Relaxed structures: PdSe2 on HfS2

In the stack, the two sheets are strained by up to about 3% to share a cell.

The stack (Hf15Pd10S30Se20), relaxed in r2SCAN+rVV10:
75
Lattice="12.9015 0 0 -0.435 13.0284 0 0 0 21.6589" pbc="T T F"
S 7.441 0.281 6.989
S 3.977 1.153 6.983
S 0.499 2.026 6.99
S 9.938 2.89 6.996
S 6.468 3.76 6.995
S 2.997 4.63 6.993
S 12.431 5.493 6.997
S 8.962 6.36 6.99
S 5.491 7.227 6.986
S 2.022 8.094 6.992
S 11.457 8.967 6.983
S 7.983 9.84 6.983
S 4.518 10.705 6.986
S 1.044 11.572 6.982
S 10.475 12.442 6.979
Hf 9.431 0.866 8.44
Hf 5.962 1.733 8.443
Hf 2.494 2.606 8.436
Hf 11.924 3.472 8.449
Hf 8.457 4.345 8.445
Hf 4.988 5.21 8.446
Hf 1.517 6.083 8.45
Hf 10.951 6.95 8.442
Hf 7.48 7.821 8.437
Hf 4.014 8.685 8.435
Hf 0.541 9.556 8.435
Hf 9.975 10.424 8.431
Hf 6.501 11.293 8.439
Hf 3.036 12.16 8.431
Hf 12.462 13.025 8.435
S 1.985 0.581 9.873
S 11.417 1.445 9.893
S 7.95 2.315 9.888
S 4.481 3.184 9.897
S 1.015 4.056 9.9
S 10.444 4.93 9.91
S 6.977 5.796 9.905
S 3.507 6.668 9.902
S 0.034 7.54 9.9
S 9.469 8.41 9.876
S 6.006 9.273 9.886
S 2.539 10.14 9.873
S 11.966 11.005 9.895
S 8.492 11.874 9.891
S 5.018 12.744 9.903
Se 7.205 12.863 13.143
Se 2.626 0.566 13.184
Se 12.721 2.439 13.157
Se 7.693 3.178 13.166
Se 4.888 5.046 13.153
Se -0.138 5.764 13.16
Se 9.965 7.642 13.18
Se 4.929 8.372 13.166
Se 2.12 10.26 13.179
Se 10.012 10.98 13.159
Pd 0.309 0.169 13.887
Pd 9.301 1.473 13.877
Pd 5.384 2.775 13.884
Pd 1.476 4.078 13.888
Pd 10.456 5.372 13.891
Pd 6.547 6.685 13.884
Pd 2.624 7.983 13.886
Pd 11.62 9.29 13.887
Pd 7.702 10.591 13.877
Pd 3.794 11.896 13.886
Se 5.881 0.509 14.63
Se 3.082 2.397 14.645
Se 10.951 3.108 14.631
Se 8.149 4.999 14.641
Se 3.125 5.721 14.632
Se 0.321 7.597 14.623
Se 8.192 8.329 14.639
Se 5.398 10.206 14.623
Se 10.468 12.813 14.623
Se 0.357 10.935 14.654
